Relaxed point defects in Ba2AgLi3Te4 (P-3m1)

Each is one defect in a periodic cell, named by the atoms that it adds and removes. Nearby atoms may have rearranged, and its site needn't be the most stable one. Unless it was free, the lattice is the bulk crystal's, which may come from another functional.

One Te vacancy (Ag6Ba12Li18Te23, charge +2), relaxed in r2SCAN+rVV10:
59
Lattice="4.7461 -8.2204 0 -4.7461 -8.2204 0 0 0 -23.7451" pbc="T T T"
Te -0.006 -13.79 -21.666
Te 2.429 -9.53 -21.691
Te 0.029 -5.502 -21.654
Ag 0.74 -11.378 -20.557
Li 2.318 -6.826 -20.631
Li -2.332 -6.173 -20.505
Li -0.628 -3.142 -20.505
Li -0.087 -13.675 -18.769
Li 2.348 -9.497 -18.77
Li -2.371 -9.575 -18.574
Ag 0 -5.553 -18.635
Te -0.026 -10.926 -17.973
Te -2.437 -6.867 -17.963
Te 0.013 -2.709 -17.975
Te 2.405 -6.839 -17.914
Ba 2.375 -12.318 -15.756
Ba 0.01 -8.197 -15.721
Ba 4.731 -8.198 -15.736
Ba 2.364 -4.112 -15.736
Te -0.004 -13.7 -13.717
Te -2.419 -9.595 -13.713
Te 2.414 -9.595 -13.692
Te -0.011 -5.484 -13.686
Ag 0.002 -10.897 -12.922
Li -2.352 -6.829 -12.783
Li 2.342 -6.824 -12.773
Li 0 -2.801 -12.764
Li 0.002 -13.636 -10.935
Li -2.344 -9.606 -10.928
Li 2.354 -9.604 -10.913
Ag -0.005 -5.537 -10.763
Te 0.002 -10.949 -10.058
Te -2.418 -6.854 -10.048
Te 2.42 -6.845 -10.04
Te 0.01 -2.727 -10.033
Ba -2.369 -12.324 -7.966
Ba -0.002 -8.23 -7.963
Ba -2.372 -4.113 -7.973
Ba 0.006 -0.009 -7.958
Te -0.001 -13.708 -5.828
Te -2.418 -9.599 -5.81
Te 2.429 -9.599 -5.8
Te 0.002 -5.494 -5.802
Ag 0.009 -10.9 -5.123
Li -2.355 -6.855 -4.987
Li 2.36 -6.848 -5.029
Li 0.017 -2.805 -4.962
Li 0.044 -13.608 -3.14
Li 2.34 -9.671 -3.112
Li -2.333 -9.616 -3.111
Ag -0.028 -5.525 -2.999
Te 2.425 -6.855 -2.185
Te -0.022 -10.94 -2.115
Te -2.407 -6.87 -2.139
Te 0.044 -2.744 -2.099
Ba 0.075 -8.173 -0.16
Ba 2.378 -4.248 -0.164
Ba 4.701 -8.217 -0.147
Ba -2.367 -4.122 -0.115

One Te vacancy (Ag6Ba12Li18Te23, charge -2), loosely relaxed in r2SCAN+rVV10:
59
Lattice="4.7461 -8.2204 0 -4.7461 -8.2204 0 0 0 -23.7451" pbc="T T T"
Ba -2.284 -12.364 -23.671
Ba -4.598 -8.317 -23.68
Ba 0.051 -8.246 -23.681
Ba -2.338 -4.117 -23.658
Ag -2.324 -9.61 -21.757
Te 0.082 -13.761 -21.631
Te 2.462 -9.597 -21.628
Te 0.072 -5.499 -21.553
Li 2.493 -6.913 -20.78
Li -2.34 -6.788 -20.687
Li -0.056 -2.766 -20.691
Li 0.008 -13.565 -18.912
Li 2.279 -9.655 -18.905
Li -2.329 -9.597 -18.894
Ag -0.012 -5.514 -18.658
Te 2.432 -6.85 -17.953
Te -0.021 -10.945 -17.927
Te -2.412 -6.881 -17.937
Te 0.021 -2.71 -17.915
Ba -2.373 -4.112 -15.876
Ba 2.365 -4.112 -15.852
Ba 0.01 -8.234 -15.843
Ba 0.005 -0.02 -15.844
Te 0.004 -13.726 -13.687
Te -2.417 -9.606 -13.689
Te 2.438 -9.596 -13.686
Te -0.003 -5.503 -13.67
Ag 0.02 -10.908 -12.948
Li -2.346 -6.856 -12.814
Li 2.35 -6.853 -12.804
Li 0.005 -2.824 -12.797
Li 0.046 -13.673 -10.925
Li -2.292 -9.635 -10.932
Li 2.4 -9.622 -10.927
Ag 0.041 -5.577 -10.767
Te 0.055 -10.981 -10.034
Te -2.377 -6.902 -10.03
Te 2.475 -6.885 -10.016
Te 0.057 -2.757 -10.014
Ba -2.315 -12.369 -7.878
Ba -4.678 -8.259 -7.877
Ba 0.049 -8.264 -7.884
Ba -2.32 -4.165 -7.893
Te 0.058 -13.761 -5.813
Te -2.352 -9.641 -5.754
Te 2.49 -9.635 -5.787
Te 0.057 -5.546 -5.794
Ag 0.091 -10.963 -5.004
Li -2.285 -6.882 -4.853
Li 2.405 -6.876 -4.873
Li 0.063 -2.869 -4.851
Li 0.085 -13.651 -2.992
Li 2.432 -9.647 -2.986
Li -2.283 -9.631 -2.881
Ag 0.082 -5.598 -2.849
Te 0.09 -10.978 -2.135
Te -2.352 -6.854 -2.12
Te 2.523 -6.892 -2.144
Te 0.061 -2.805 -2.119

One Te vacancy (Ag6Ba12Li18Te23, charge +1, atomic moments summing to 0.2 μB), relaxed in r2SCAN+rVV10:
59
Lattice="4.7461 -8.2204 0 -4.7461 -8.2204 0 0 0 -23.7451" pbc="T T T"
Te 2.424 -9.544 -21.661
Te 0.015 -13.77 -21.648
Te 0.018 -5.492 -21.64
Ag 0.431 -11.206 -20.687
Li 2.333 -6.817 -20.675
Li -2.329 -6.543 -20.65
Li -0.459 -3.047 -20.573
Li -2.356 -9.593 -18.872
Li -0.041 -13.649 -18.827
Li 2.331 -9.525 -18.818
Ag -0.011 -5.542 -18.684
Te -0.031 -10.917 -17.972
Te -2.431 -6.869 -17.981
Te 0.013 -2.702 -17.974
Te 2.409 -6.827 -17.936
Ba -0.005 -16.422 -15.793
Ba 2.369 -12.323 -15.809
Ba -0.006 -8.199 -15.778
Ba 2.36 -4.097 -15.787
Te -0.007 -13.7 -13.733
Te -2.427 -9.59 -13.705
Te 2.415 -9.593 -13.711
Te -0.013 -5.48 -13.7
Ag 0.001 -10.889 -12.934
Li -2.355 -6.825 -12.795
Li 2.34 -6.825 -12.799
Li -0.007 -2.801 -12.772
Li 0.005 -13.631 -10.952
Li -2.344 -9.606 -10.925
Li 2.354 -9.605 -10.929
Ag -0.004 -5.539 -10.782
Te 0.005 -10.948 -10.05
Te -2.416 -6.848 -10.042
Te 2.426 -6.844 -10.048
Te 0.007 -2.729 -10.021
Ba -2.371 -12.329 -7.937
Ba 0.005 -8.226 -7.933
Ba -2.367 -4.105 -7.932
Ba 0.003 -0.006 -7.933
Te -0.005 -13.714 -5.804
Te -2.417 -9.6 -5.806
Te 2.432 -9.586 -5.783
Te 0.006 -5.499 -5.781
Ag 0.012 -10.899 -5.08
Li -2.351 -6.847 -4.934
Li 2.355 -6.837 -4.906
Li 0.011 -2.809 -4.917
Li 0.02 -13.633 -3.071
Li -2.331 -9.612 -3.074
Li 2.359 -9.623 -3.05
Ag 0.012 -5.56 -2.922
Te 0.002 -10.944 -2.138
Te -2.407 -6.865 -2.135
Te 2.446 -6.848 -2.065
Te 0.032 -2.743 -2.111
Ba -2.373 -4.129 -0.084
Ba -2.349 -12.346 -0.047
Ba -4.701 -8.275 -0.033
Ba 0.005 -8.235 -0.042

One Te vacancy (Ag6Ba12Li18Te23, charge -1, atomic moments summing to 0.3 μB), relaxed in r2SCAN+rVV10:
59
Lattice="4.7461 -8.2204 0 -4.7461 -8.2204 0 0 0 -23.7451" pbc="T T T"
Ba -2.292 -12.36 -23.719
Ba -4.623 -8.316 -23.69
Ba 0.067 -8.265 -23.704
Ba -2.324 -4.14 -23.683
Ag -2.324 -9.6 -21.666
Te 2.475 -9.606 -21.654
Te 0.065 -13.77 -21.637
Te 0.063 -5.51 -21.57
Li 2.488 -6.917 -20.771
Li -2.357 -6.771 -20.669
Li -0.07 -2.792 -20.667
Li -0.002 -13.559 -18.913
Li -2.332 -9.6 -18.862
Li 2.27 -9.645 -18.922
Ag 0.004 -5.537 -18.674
Te -0.015 -10.936 -17.926
Te -2.41 -6.851 -17.916
Te 2.439 -6.852 -17.947
Te 0.013 -2.72 -17.911
Ba -2.345 -12.331 -15.847
Ba 2.349 -12.32 -15.849
Ba 0.015 -8.251 -15.846
Ba -4.737 -8.228 -15.833
Te 0.007 -13.725 -13.693
Te -2.408 -9.606 -13.688
Te 2.445 -9.593 -13.677
Te 0.005 -5.498 -13.682
Ag 0.026 -10.903 -12.939
Li -2.338 -6.855 -12.807
Li 2.357 -6.845 -12.792
Li 0.018 -2.82 -12.784
Li 0.043 -13.669 -10.938
Li -2.298 -9.639 -10.932
Li 2.401 -9.63 -10.919
Ag 0.042 -5.581 -10.792
Te 0.052 -10.981 -10.026
Te -2.373 -6.889 -10.021
Te 2.472 -6.879 -10.008
Te 0.059 -2.762 -10.002
Ba -2.319 -12.359 -7.892
Ba -4.685 -8.264 -7.888
Ba 0.053 -8.266 -7.891
Ba -2.316 -4.144 -7.901
Te 0.053 -13.755 -5.813
Te -2.36 -9.641 -5.768
Te 2.486 -9.633 -5.79
Te 0.059 -5.541 -5.796
Ag 0.082 -10.945 -5.002
Li -2.284 -6.876 -4.862
Li 2.408 -6.873 -4.858
Li 0.062 -2.863 -4.848
Li 0.084 -13.664 -3.008
Li 2.433 -9.648 -2.989
Li -2.282 -9.642 -2.923
Ag 0.079 -5.605 -2.851
Te 0.096 -10.991 -2.143
Te -2.35 -6.868 -2.128
Te 2.52 -6.892 -2.116
Te 0.056 -2.805 -2.118

One Li vacancy (Ag6Ba12Li17Te24, charge -1), loosely relaxed in r2SCAN+rVV10:
59
Lattice="4.7461 -8.2204 0 -4.7461 -8.2204 0 0 0 -23.7451" pbc="T T T"
Ba -2.361 -12.336 -23.718
Ba -4.721 -8.22 -23.727
Ba 0.008 -8.224 -23.725
Ba -2.367 -4.12 -23.713
Te -2.391 -9.613 -21.658
Te 0.006 -13.73 -21.639
Te 2.438 -9.605 -21.617
Te 0.006 -5.503 -21.599
Ag -0.012 -10.885 -20.826
Li 2.354 -6.846 -20.713
Li -2.327 -6.956 -20.632
Li 0.117 -2.767 -20.618
Li 0.04 -13.594 -18.851
Li 2.341 -9.669 -18.823
Ag -0.055 -5.493 -18.658
Te 0.012 -10.954 -17.97
Te 2.403 -6.833 -17.967
Te -2.449 -6.776 -17.911
Te -0.056 -2.728 -17.895
Ba -0.05 -8.215 -15.944
Ba 4.738 -8.225 -15.915
Ba 2.36 -4.087 -15.928
Ba 2.351 -12.315 -15.832
Te -0.043 -13.709 -13.721
Te -2.437 -9.59 -13.714
Te 2.409 -9.551 -13.702
Te -0.003 -5.498 -13.713
Ag 0.004 -10.891 -12.994
Li -2.366 -6.833 -12.856
Li 2.331 -6.829 -12.845
Li -0.018 -2.808 -12.837
Li -0.009 -13.634 -10.986
Li -2.347 -9.61 -10.972
Li 2.346 -9.598 -10.966
Ag -0.009 -5.554 -10.848
Te 0 -10.945 -10.048
Te -2.423 -6.851 -10.045
Te 2.415 -6.841 -10.03
Te 0.003 -2.732 -10.031
Ba -0.001 -8.216 -7.91
Ba -2.369 -4.113 -7.917
Ba 2.367 -4.111 -7.912
Ba 0 -0.005 -7.916
Te -0.004 -13.709 -5.819
Te -2.422 -9.596 -5.793
Te 2.424 -9.592 -5.8
Te -0.003 -5.496 -5.799
Ag 0.011 -10.892 -5.015
Li -2.351 -6.834 -4.887
Li 2.346 -6.834 -4.887
Li -0.002 -2.813 -4.866
Li 0.006 -13.635 -3.029
Li -2.343 -9.61 -3
Li 2.359 -9.606 -3.007
Ag 0.001 -5.558 -2.871
Te 0.013 -10.956 -2.13
Te -2.419 -6.853 -2.133
Te 2.436 -6.855 -2.135
Te 0.005 -2.743 -2.113

One Ag vacancy (Ag5Ba12Li18Te24, charge -1), relaxed in r2SCAN+rVV10:
59
Lattice="4.7461 -8.2204 0 -4.7461 -8.2204 0 0 0 -23.7451" pbc="T T T"
Ba -2.355 -12.317 -23.662
Ba 2.361 -12.322 -23.67
Ba 0.001 -8.204 -23.688
Ba -0.005 -0.021 -23.715
Te 0.003 -13.764 -21.663
Te -2.403 -9.57 -21.656
Te 2.395 -9.577 -21.657
Te 0.002 -5.48 -21.597
Li -2.414 -6.886 -20.773
Li 2.415 -6.889 -20.774
Li -0.002 -2.692 -20.766
Li 0.004 -13.551 -18.942
Li -2.265 -9.647 -18.931
Li 2.27 -9.645 -18.931
Ag -0.004 -5.533 -18.706
Te -2.419 -6.845 -17.96
Te 2.425 -6.837 -17.96
Te 0.004 -10.945 -17.899
Te 0.007 -2.717 -17.949
Ba -2.359 -12.323 -15.866
Ba 2.36 -12.324 -15.867
Ba 0.001 -8.232 -15.869
Ba 0 0 -15.878
Te -0.005 -13.713 -13.715
Te -2.429 -9.588 -13.7
Te 2.432 -9.581 -13.697
Te -0.001 -5.49 -13.684
Ag 0.01 -10.888 -12.961
Li -2.357 -6.838 -12.819
Li 2.351 -6.835 -12.815
Li -0.001 -2.803 -12.797
Li 0.001 -13.633 -10.963
Li -2.346 -9.607 -10.946
Li 2.354 -9.604 -10.943
Ag -0.009 -5.551 -10.801
Te 0.004 -10.946 -10.04
Te -2.424 -6.853 -10.03
Te 2.425 -6.845 -10.026
Te 0.006 -2.727 -10.011
Ba -2.37 -12.325 -7.911
Ba 2.372 -12.325 -7.911
Ba -4.744 -8.22 -7.9
Ba 0.002 -8.225 -7.907
Te -0.004 -13.705 -5.815
Te -2.418 -9.596 -5.794
Te 2.425 -9.589 -5.791
Te -0.001 -5.494 -5.808
Ag 0.012 -10.889 -5.003
Li -2.345 -6.828 -4.874
Li 2.341 -6.824 -4.868
Li 0.003 -2.818 -4.851
Li 0.001 -13.627 -3.011
Li -2.353 -9.601 -2.989
Li 2.367 -9.596 -2.986
Ag -0.009 -5.555 -2.86
Te 0.007 -10.939 -2.132
Te -2.427 -6.845 -2.139
Te 2.422 -6.833 -2.132
Te 0.009 -2.754 -2.114

One Ba vacancy (Ag6Ba11Li18Te24, charge -2), loosely relaxed in r2SCAN+rVV10:
59
Lattice="4.7461 -8.2204 0 -4.7461 -8.2204 0 0 0 -23.7451" pbc="T T T"
Ba -2.349 -12.338 -23.736
Ba -2.378 -4.121 -23.74
Te 2.457 -9.56 -21.659
Te -0.005 -13.68 -21.63
Te -2.43 -9.578 -21.649
Te -0.002 -5.491 -21.586
Ag 0.025 -10.872 -20.986
Li -2.471 -6.893 -20.882
Li 2.454 -6.88 -20.866
Li 0.005 -2.715 -20.827
Li 0.002 -13.576 -18.953
Li -2.297 -9.631 -18.96
Li 2.303 -9.628 -18.966
Ag -0.007 -5.542 -18.745
Te -2.417 -6.843 -17.956
Te 2.417 -6.836 -17.95
Te 0.004 -10.939 -17.895
Te 0.006 -2.731 -17.93
Ba 0.004 -8.201 -15.876
Ba 4.742 -8.221 -15.901
Ba -2.367 -4.125 -15.874
Ba 2.368 -4.127 -15.873
Te -0.004 -13.712 -13.724
Te -2.43 -9.588 -13.707
Te 2.432 -9.58 -13.705
Te -0.002 -5.489 -13.689
Ag 0.01 -10.884 -12.958
Li -2.358 -6.838 -12.815
Li 2.351 -6.834 -12.813
Li -0.002 -2.802 -12.792
Li 0.001 -13.637 -10.957
Li -2.352 -9.605 -10.935
Li 2.358 -9.601 -10.933
Ag -0.011 -5.554 -10.79
Te 0.001 -10.949 -10.058
Te -2.433 -6.858 -10.043
Te 2.429 -6.849 -10.042
Te 0.004 -2.727 -10.024
Ba -2.368 -12.315 -7.879
Ba 2.368 -12.314 -7.877
Ba 0.002 -8.24 -7.87
Ba -4.742 -8.22 -7.848
Te -0.005 -5.502 -5.854
Te -0.006 -13.708 -5.816
Te -2.416 -9.601 -5.801
Te 2.416 -9.593 -5.795
Ag 0.007 -10.897 -5.002
Li -2.303 -6.81 -4.78
Li 2.296 -6.805 -4.785
Li -0.001 -2.86 -4.804
Li 0 -13.723 -2.915
Li -2.449 -9.556 -2.886
Li 2.467 -9.543 -2.873
Ag -0.018 -5.565 -2.763
Te 0.002 -10.947 -2.158
Te -2.452 -6.878 -2.088
Te 2.434 -6.86 -2.097
Te 0.004 -2.752 -2.126
Ba 0 -8.219 -0.013

One Ba vacancy (Ag6Ba11Li18Te24, charge -1, atomic moments summing to 0.6 μB), loosely relaxed in r2SCAN+rVV10:
59
Lattice="4.7461 -8.2204 0 -4.7461 -8.2204 0 0 0 -23.7451" pbc="T T T"
Te 2.476 -9.569 -21.662
Te 0 -13.623 -21.593
Te -2.447 -9.587 -21.649
Te 0.001 -5.492 -21.605
Ag 0.026 -10.778 -20.939
Li -2.412 -6.836 -20.792
Li 2.415 -6.83 -20.788
Li 0.005 -2.745 -20.762
Li 0.002 -13.606 -18.881
Li -2.323 -9.624 -18.917
Li 2.33 -9.621 -18.928
Ag -0.007 -5.533 -18.729
Te -2.417 -6.852 -17.956
Te 2.418 -6.845 -17.954
Te 0.006 -10.935 -17.921
Te 0.005 -2.73 -17.93
Ba -2.355 -4.096 -15.857
Ba 2.357 -4.1 -15.858
Ba -0.006 -0.028 -15.865
Ba 0.004 -8.218 -15.845
Te -0.004 -13.714 -13.725
Te -2.427 -9.59 -13.712
Te 2.429 -9.583 -13.71
Te 0 -5.493 -13.694
Ag 0.009 -10.888 -12.958
Li -2.354 -6.837 -12.81
Li 2.35 -6.834 -12.807
Li -0.001 -2.804 -12.795
Li 0 -13.634 -10.954
Li -2.349 -9.604 -10.941
Li 2.355 -9.601 -10.939
Ag -0.009 -5.55 -10.79
Te 0.002 -10.946 -10.054
Te -2.43 -6.855 -10.039
Te 2.426 -6.848 -10.037
Te 0.004 -2.724 -10.024
Ba 0.002 -16.412 -7.887
Ba -2.357 -12.338 -7.892
Ba 2.357 -12.337 -7.894
Ba -0.001 -8.222 -7.905
Te -0.005 -13.708 -5.816
Te -2.417 -9.594 -5.795
Te 2.419 -9.587 -5.791
Te -0.005 -5.503 -5.827
Ag 0.008 -10.905 -5.018
Li -0.001 -2.832 -4.866
Li -2.329 -6.818 -4.822
Li 2.323 -6.815 -4.83
Li -0.003 -13.695 -2.985
Li -2.41 -9.609 -2.961
Li 2.417 -9.603 -2.954
Ag -0.024 -5.66 -2.81
Te 0.006 -2.816 -2.155
Te 0.004 -10.949 -2.143
Te -2.472 -6.87 -2.088
Te 2.449 -6.852 -2.099
Ba 2.372 -12.328 -0.004
Ba 0.005 -8.218 0.001
Ba 2.369 -4.111 -0.008

One interstitial Te atom (Ag6Ba12Li18Te25, charge -2), relaxed in r2SCAN+rVV10:
61
Lattice="4.7461 -8.2204 0 -4.7461 -8.2204 0 0 0 -23.7451" pbc="T T T"
Ba -2.332 -12.288 -23.676
Ba 2.329 -12.289 -23.677
Ba -0.005 -8.267 -23.688
Te -0.007 -13.73 -21.577
Te -2.463 -9.556 -21.55
Te 2.466 -9.548 -21.542
Te -0.001 -5.48 -21.541
Ag 0.008 -10.875 -20.899
Li -2.359 -6.828 -20.745
Li 2.349 -6.824 -20.736
Li -0.001 -2.806 -20.709
Li -0.001 -13.636 -18.866
Li -2.352 -9.601 -18.842
Li 2.358 -9.597 -18.835
Ag -0.01 -5.555 -18.719
Te 0.002 -10.945 -17.945
Te -2.425 -6.849 -17.925
Te 2.42 -6.841 -17.92
Te 0.005 -2.729 -17.905
Ba 0 -16.435 -15.835
Ba -2.37 -12.331 -15.835
Ba 2.369 -12.331 -15.834
Ba -0.001 -8.217 -15.836
Te -0.007 -13.709 -13.767
Te -2.421 -9.595 -13.747
Te 2.422 -9.587 -13.745
Te -0.003 -5.492 -13.732
Ag 0.01 -10.884 -12.952
Li -2.358 -6.838 -12.832
Li 2.351 -6.835 -12.828
Li -0.001 -2.802 -12.803
Li -0.001 -13.63 -10.962
Li -2.351 -9.61 -10.931
Li 2.357 -9.609 -10.927
Ag -0.01 -5.561 -10.775
Te 0.001 -10.955 -10.129
Te -2.47 -6.885 -10.123
Te 2.461 -6.882 -10.12
Te 0.004 -2.705 -10.092
Ba -0.001 -8.168 -7.984
Ba -2.323 -4.138 -7.994
Ba 2.321 -4.145 -8.002
Ba 0.002 -16.413 -7.717
Te -2.246 -9.698 -6.075
Te 2.243 -9.69 -6.081
Te -0.004 -13.516 -6.021
Te -0.004 -5.496 -5.765
Ag 0.002 -10.923 -5.045
Li -2.45 -6.872 -4.796
Li 2.456 -6.875 -4.812
Li 0.005 -2.654 -4.849
Te -4.743 -8.216 -3.96
Li 0.002 -13.78 -3.069
Li -2.455 -9.568 -3.114
Li 2.452 -9.553 -3.122
Ag -0.006 -5.514 -2.876
Te 0.001 -10.941 -2.16
Te 2.243 -6.742 -1.853
Te 0.004 -2.92 -1.899
Te -2.244 -6.742 -1.832
Ba -0.001 -0.03 -0.209

One interstitial Te atom (Ag6Ba12Li18Te25, charge -1, atomic moments summing to 0.6 μB), loosely relaxed in r2SCAN+rVV10:
61
Lattice="4.7461 -8.2204 0 -4.7461 -8.2204 0 0 0 -23.7451" pbc="T T T"
Ba -2.298 -12.291 -23.684
Ba 2.403 -12.259 -23.681
Ba 0.071 -8.205 -23.694
Te 0.033 -13.724 -21.614
Te -2.402 -9.552 -21.596
Te 2.497 -9.529 -21.572
Te 0.036 -5.463 -21.567
Ag 0.051 -10.874 -20.89
Li -2.328 -6.817 -20.739
Li 2.381 -6.807 -20.717
Li 0.033 -2.78 -20.7
Li 0.009 -13.63 -18.875
Li -2.34 -9.595 -18.853
Li 2.365 -9.59 -18.84
Ag -0.003 -5.542 -18.709
Te 0.007 -10.941 -17.963
Te -2.418 -6.845 -17.942
Te 2.426 -6.835 -17.931
Te 0.011 -2.724 -17.919
Ba 2.376 -12.322 -15.842
Ba 0.001 -8.22 -15.838
Ba 2.369 -4.103 -15.842
Ba -0.002 -0.004 -15.839
Te -0.011 -13.711 -13.748
Te -2.427 -9.599 -13.739
Te 2.417 -9.589 -13.73
Te -0.007 -5.495 -13.704
Ag 0.002 -10.893 -12.962
Li -2.365 -6.846 -12.827
Li 2.339 -6.842 -12.814
Li -0.012 -2.804 -12.795
Li -0.035 -13.657 -10.967
Li -2.383 -9.628 -10.952
Li 2.327 -9.619 -10.933
Ag -0.052 -5.565 -10.776
Te -0.038 -10.972 -10.105
Te -2.499 -6.906 -10.095
Te 2.4 -6.886 -10.071
Te -0.036 -2.712 -10.055
Ba -0.068 -8.228 -7.97
Ba -2.404 -4.179 -7.982
Ba 2.295 -4.152 -7.983
Ba 4.697 -8.19 -7.775
Te 2.219 -9.721 -6.032
Te -0.076 -13.514 -5.924
Te -2.389 -9.708 -5.9
Te -0.048 -5.543 -5.789
Ag -0.059 -10.898 -5.061
Li 2.368 -6.881 -4.91
Li -0.066 -2.85 -4.863
Li -2.443 -6.841 -4.778
Te -4.744 -8.218 -3.963
Li 0.065 -13.587 -3.063
Li 2.444 -9.593 -3.145
Li -2.369 -9.556 -3.015
Ag 0.059 -5.536 -2.865
Te 0.046 -10.896 -2.137
Te 2.389 -6.727 -2.028
Te 0.074 -2.921 -2.001
Te -2.22 -6.711 -1.892
Ba -4.701 -8.242 -0.145

One interstitial Li atom (Ag6Ba12Li19Te24, charge +1), loosely relaxed in r2SCAN+rVV10:
61
Lattice="4.7461 -8.2204 0 -4.7461 -8.2204 0 0 0 -23.7451" pbc="T T T"
Ba 0.004 -16.431 -23.734
Ba -2.357 -12.337 -23.675
Ba 2.382 -12.295 -23.726
Ba 0.055 -8.234 -23.725
Te 0.016 -13.704 -21.673
Te 2.448 -9.585 -21.656
Te -2.396 -9.588 -21.648
Te -0.002 -5.495 -21.636
Ag 0.034 -10.89 -20.862
Li -2.34 -6.83 -20.725
Li 2.359 -6.825 -20.723
Li 0.017 -2.804 -20.7
Li 0.008 -13.63 -18.88
Li -2.339 -9.601 -18.855
Li 2.361 -9.598 -18.858
Ag -0.004 -5.539 -18.706
Te 0.01 -10.945 -17.986
Te -2.421 -6.849 -17.98
Te 2.428 -6.841 -17.981
Te 0.01 -2.726 -17.962
Ba 2.371 -4.105 -15.852
Ba 0.014 -8.225 -15.847
Ba 4.737 -8.233 -15.845
Ba -2.365 -4.096 -15.849
Te -0.004 -13.712 -13.748
Te -2.418 -9.598 -13.733
Te 2.425 -9.59 -13.735
Te -0.005 -5.494 -13.72
Ag 0.011 -10.901 -13.006
Li -2.354 -6.843 -12.854
Li 2.344 -6.84 -12.859
Li -0.004 -2.807 -12.838
Li -0.013 -13.64 -11.009
Li -2.355 -9.621 -10.991
Li 2.342 -9.614 -10.992
Ag -0.027 -5.551 -10.847
Te 0.005 -10.947 -10.074
Te -2.438 -6.861 -10.053
Te 2.399 -6.859 -10.065
Te -0.018 -2.735 -10.043
Ba -0.051 -8.213 -7.985
Ba -2.376 -4.145 -7.985
Ba 2.354 -4.111 -8.04
Ba -0.001 -0.016 -7.976
Te 2.385 -9.599 -5.854
Te -0.067 -13.705 -5.777
Te -2.466 -9.646 -5.778
Te 0.059 -5.464 -5.776
Ag 0.007 -10.872 -5.084
Li 2.344 -6.98 -4.957
Li -2.323 -6.825 -4.881
Li -0.161 -2.76 -4.946
Li -2.359 -12.315 -4
Li 2.323 -9.617 -3.082
Li 0.145 -13.702 -3.006
Li -2.344 -9.465 -3
Ag 0.001 -5.559 -2.879
Te -0.061 -10.985 -2.186
Te 2.463 -6.804 -2.181
Te 0.067 -2.735 -2.18
Te -2.379 -6.844 -2.112

One interstitial Ag atom (Ag7Ba12Li18Te24, charge +1), loosely relaxed in r2SCAN+rVV10:
61
Lattice="4.7461 -8.2204 0 -4.7461 -8.2204 0 0 0 -23.7451" pbc="T T T"
Ba -4.703 -8.212 -23.7
Ba 0.041 -8.223 -23.692
Ba -2.344 -4.089 -23.698
Ba 2.365 -4.114 -23.651
Te 0.015 -13.704 -21.646
Te -2.391 -9.597 -21.624
Te 2.457 -9.585 -21.638
Te -0.002 -5.503 -21.619
Ag 0.039 -10.89 -20.843
Li -2.341 -6.836 -20.702
Li 2.356 -6.829 -20.701
Li 0.016 -2.811 -20.683
Li 0.005 -13.633 -18.853
Li -2.342 -9.605 -18.833
Li 2.36 -9.602 -18.837
Ag -0.006 -5.542 -18.687
Te 0.007 -10.946 -17.968
Te -2.421 -6.852 -17.96
Te 2.424 -6.844 -17.958
Te 0.008 -2.731 -17.942
Ba -2.368 -4.103 -15.853
Ba 2.37 -4.105 -15.855
Ba 0.003 -8.225 -15.848
Ba -0.001 -0.007 -15.849
Te -0.004 -13.712 -13.725
Te -2.421 -9.596 -13.71
Te 2.422 -9.592 -13.711
Te -0.006 -5.498 -13.699
Ag 0.008 -10.9 -12.985
Li -2.357 -6.841 -12.829
Li 2.344 -6.839 -12.838
Li -0.003 -2.808 -12.821
Li -0.011 -13.634 -10.985
Li -2.353 -9.612 -10.97
Li 2.343 -9.608 -10.972
Ag -0.034 -5.552 -10.826
Te 0.004 -10.939 -10.053
Te -2.449 -6.858 -10.028
Te 2.396 -6.849 -10.047
Te -0.013 -2.735 -10.029
Ba 2.351 -12.362 -7.963
Ba -2.365 -12.329 -8.014
Ba -0.043 -8.216 -7.966
Ba 4.719 -8.228 -7.959
Te -0.053 -13.721 -5.78
Te -2.477 -9.609 -5.788
Te 2.355 -9.613 -5.819
Te 0.052 -5.457 -5.78
Ag -0.043 -10.899 -5.044
Li 2.348 -6.955 -4.924
Li -2.317 -6.82 -4.86
Li -0.115 -2.742 -4.922
Ag -2.371 -12.33 -4.01
Li 2.324 -9.621 -3.061
Li 0.113 -13.701 -2.997
Li -2.348 -9.493 -2.994
Ag 0.064 -5.527 -2.881
Te -0.047 -10.984 -2.149
Te -2.343 -6.827 -2.113
Te 2.479 -6.838 -2.135
Te 0.053 -2.718 -2.145
